Relaxed crystal structures

PrYMg4 (F-43m), relaxed in r2SCAN:
{"group": "F-43m", "cell": {"a": 8.633}, "sites": [["Pr", "4a", 0, 0, 0], ["Y", "4c", 0.25, 0.25, 0.25], ["Mg", "16e", 0.6249, 0.6249, 0.6249]]}

PrYMg6 (R-3m), relaxed in r2SCAN:
{"group": "R-3m", "cell": {"a": 5.206, "c": 25.612}, "sites": [["Pr", "3a", 0, 0, 0], ["Y", "3b", 0, 0, 0.5], ["Mg", "6c", 0, 0, 0.1261], ["Mg", "6c", 0, 0, 0.249], ["Mg", "6c", 0, 0, 0.3766]]}

LaYMg6 (R-3m), relaxed in r2SCAN:
{"group": "R-3m", "cell": {"a": 5.23, "c": 25.731}, "sites": [["La", "3a", 0, 0, 0], ["Y", "3b", 0, 0, 0.5], ["Mg", "6c", 0, 0, 0.1269], ["Mg", "6c", 0, 0, 0.2487], ["Mg", "6c", 0, 0, 0.3774]]}

LaYMg4 (F-43m), relaxed in r2SCAN:
{"group": "F-43m", "cell": {"a": 8.669}, "sites": [["La", "4a", 0, 0, 0], ["Y", "4c", 0.25, 0.25, 0.25], ["Mg", "16e", 0.6246, 0.6246, 0.6246]]}
